Relaxed structures from a DFT study of the etch step (*O)3SiBr + HF(g) → (*O)2SiBrF + *OH (HF breaking the Si-O back bond) on α-cristobalite SiO2(101) with 4.9 single silanols per nm²

They can include metastable forms, forms that only their symmetry keeps from distorting, and reference structures, such as a clean host or a free molecule. Many lattices were held, and may come from another functional. Learned potentials proposed many of the starting structures, and made any amorphous part.

A slab (1 Br, 1 F, 16 H, 63 O and 32 Si atoms), relaxed in r2SCAN+rVV10 with the first 40 atoms held:
113
Lattice="12.8567 0 0 -2.0524 12.6918 0 0 0 22.5" pbc="T T F"
H 7.08 2.814 6
H 3.353 5.987 6
H -0.375 9.16 6
H 8.755 12.333 6
H 1.73 0.184 6.474
H 10.859 3.357 6.474
H 7.132 6.53 6.474
H 3.405 9.703 6.474
O 5.86 1.102 7.332
O 2.133 4.275 7.332
O 11.262 7.448 7.332
O 7.535 10.621 7.332
Si 6.589 2.542 7.355
Si 2.862 5.715 7.355
Si -0.866 8.888 7.355
Si 8.264 12.061 7.355
Si 2.254 0.295 7.843
O 9.267 0.518 7.774
Si 11.383 3.467 7.843
O 5.539 3.691 7.774
Si 7.656 6.64 7.843
O 1.812 6.864 7.774
Si 3.929 9.813 7.843
O 10.941 10.037 7.774
O 0 2.816 7.898
O 9.129 5.989 7.898
O 5.402 9.162 7.898
O 1.675 12.335 7.898
Si 5.232 0.017 8.345
O 2.383 1.84 8.29
Si 1.505 3.19 8.345
O 11.512 5.013 8.29
Si 10.634 6.363 8.345
O 7.785 8.186 8.29
Si 6.907 9.536 8.345
O 4.058 11.358 8.29
O 7.806 2.577 8.414
O 4.078 5.75 8.414
O 0.351 8.923 8.414
O 9.481 12.096 8.414
Si 5.379 4.894 8.849
Si 10.779 11.238 8.848
Si 9.106 1.718 8.852
O 10.408 2.671 8.868
O 6.679 5.85 8.863
Si 1.649 8.066 8.854
O 2.953 9.022 8.864
O -0.771 12.19 8.864
O 1.534 3.854 9.812
O 10.629 7.029 9.816
O 6.987 10.146 9.826
O 5.272 0.615 9.854
O 8.903 1.11 10.348
O 5.192 4.308 10.339
O 10.562 10.669 10.339
O 1.446 7.505 10.354
H 5.43 11.975 10.742
O 0.04 2.222 11.208
Si 0.835 3.633 11.243
Si 4.592 0.482 11.317
O 9.098 5.498 11.282
Si 9.952 6.873 11.274
O 5.394 8.634 11.339
Si 6.253 10.004 11.256
O 5.232 11.265 11.367
O 1.781 11.754 11.402
O 3.561 1.706 11.561
O -0.178 4.849 11.552
O 8.986 8.124 11.599
Si 9.421 1.46 11.857
Si 5.67 4.562 11.867
Si 1.919 7.704 11.892
Si 11.062 10.918 11.858
O 10.864 0.804 12.141
O 9.568 3.048 12.057
O 7.129 3.922 12.125
O 3.392 7.085 12.111
O -0.334 10.26 12.056
O 5.793 6.139 12.193
O -1.641 12.493 12.184
Si 12.424 1.166 12.35
O 2.027 9.267 12.299
O 1.98 3.641 12.386
Si 8.668 4.363 12.357
O 11.137 6.839 12.375
Si 4.932 7.488 12.39
O 7.38 10.036 12.41
Si 1.192 10.645 12.421
O 5.733 0.632 12.451
Si 3.329 2.82 12.727
Si -0.42 5.947 12.724
O 4.594 3.821 12.819
O 0.867 6.923 12.842
Si 8.735 9.217 12.782
O 8.362 0.813 12.889
O 10 10.226 12.853
Si 6.93 0.426 13.487
O -0.18 1.831 13.816
O 8.858 4.882 13.874
O 5.239 7.982 13.91
O 1.348 11.308 13.897
O -0.778 5.198 14.123
F 4.907 11.651 14.077
H 0.724 1.769 14.158
O 3.003 2.129 14.162
H 9.753 5.082 14.179
O 8.597 8.535 14.237
H 4.968 8.871 14.163
H -0.419 4.315 14.269
H 7.779 8.062 14.425
H 3.725 1.692 14.629
H 1.046 10.808 14.659
Br 6.504 1.72 15.217

A slab (1 Br, 1 F, 16 H, 63 O and 32 Si atoms), relaxed in r2SCAN+rVV10 with the first 40 atoms held:
113
Lattice="12.8567 0 0 -2.0524 12.6918 0 0 0 22.5" pbc="T T F"
H 7.08 2.814 6
H 3.353 5.987 6
H -0.375 9.16 6
H 8.755 12.333 6
H 1.73 0.184 6.474
H 10.859 3.357 6.474
H 7.132 6.53 6.474
H 3.405 9.703 6.474
O 5.86 1.102 7.332
O 2.133 4.275 7.332
O 11.262 7.448 7.332
O 7.535 10.621 7.332
Si 6.589 2.542 7.355
Si 2.862 5.715 7.355
Si -0.866 8.888 7.355
Si 8.264 12.061 7.355
Si 2.254 0.294 7.843
O 9.266 0.518 7.774
Si 11.383 3.467 7.843
O 5.539 3.691 7.774
Si 7.656 6.64 7.843
O 1.812 6.864 7.774
Si 3.929 9.813 7.843
O 10.942 10.037 7.774
O 0 2.816 7.898
O 9.129 5.989 7.898
O 5.402 9.162 7.898
O 1.675 12.335 7.898
Si 5.232 0.017 8.345
O 2.383 1.84 8.29
Si 1.505 3.19 8.345
O 11.512 5.013 8.29
Si 10.634 6.363 8.345
O 7.785 8.186 8.29
Si 6.907 9.536 8.345
O 4.058 11.358 8.29
O 7.806 2.577 8.414
O 4.078 5.75 8.414
O 0.351 8.923 8.414
O 9.48 12.096 8.414
Si 10.778 11.238 8.849
Si 9.107 1.718 8.853
O 10.408 2.676 8.864
Si 5.38 4.893 8.851
O 6.681 5.848 8.865
Si 1.65 8.066 8.851
O 2.955 9.021 8.871
O -0.771 12.19 8.869
O 5.236 0.631 9.845
O 1.532 3.836 9.822
O 10.662 7.021 9.817
O 6.928 10.169 9.826
O 5.197 4.305 10.345
O 1.445 7.492 10.348
O 10.561 10.654 10.337
O 8.934 1.143 10.354
O 0.08 2.163 11.233
O 9.155 5.407 11.223
O 5.595 8.363 11.24
Si 6.233 9.857 11.247
Si 4.591 0.442 11.307
Si 0.853 3.586 11.258
Si 9.978 6.802 11.257
O 1.825 11.684 11.39
O 5.039 10.932 11.484
O 3.503 1.607 11.589
O -0.171 4.792 11.583
O 8.982 8.024 11.591
Si 9.444 1.412 11.865
Si 5.692 4.466 11.88
Si 1.949 7.663 11.877
H 4.258 10.559 11.909
Si 11.065 10.859 11.86
O -0.321 10.206 12.036
O 10.886 0.748 12.142
O 7.173 3.852 12.092
O 3.423 7.039 12.061
O 9.611 2.991 12.167
O -1.635 12.424 12.227
Si 8.702 4.316 12.338
O 5.797 6.006 12.328
O 2.067 9.229 12.291
O 5.735 0.604 12.437
Si 12.441 1.109 12.37
O 2.007 3.613 12.394
O 11.144 6.787 12.384
Si 4.97 7.388 12.38
O 7.396 10.001 12.366
Si 1.202 10.593 12.411
Si 3.323 2.74 12.742
Si -0.398 5.912 12.734
Si 8.717 9.142 12.738
O 4.639 3.67 12.809
O 0.892 6.889 12.83
O 10.007 10.122 12.838
O 8.38 0.729 12.868
Si 6.935 0.445 13.479
O -0.171 1.773 13.837
O 8.902 4.965 13.819
O 5.056 8.094 13.834
O 1.356 11.248 13.89
F 4.85 11.706 14.141
H 0.73 1.703 14.185
O 2.976 2.081 14.188
H 9.804 4.927 14.167
O -0.757 5.194 14.152
H 5.932 8.309 14.18
O 8.366 8.424 14.155
H -0.334 4.35 14.346
H 8.72 7.543 14.315
H 3.682 1.615 14.65
H 1.353 10.665 14.652
Br 6.558 1.841 15.142
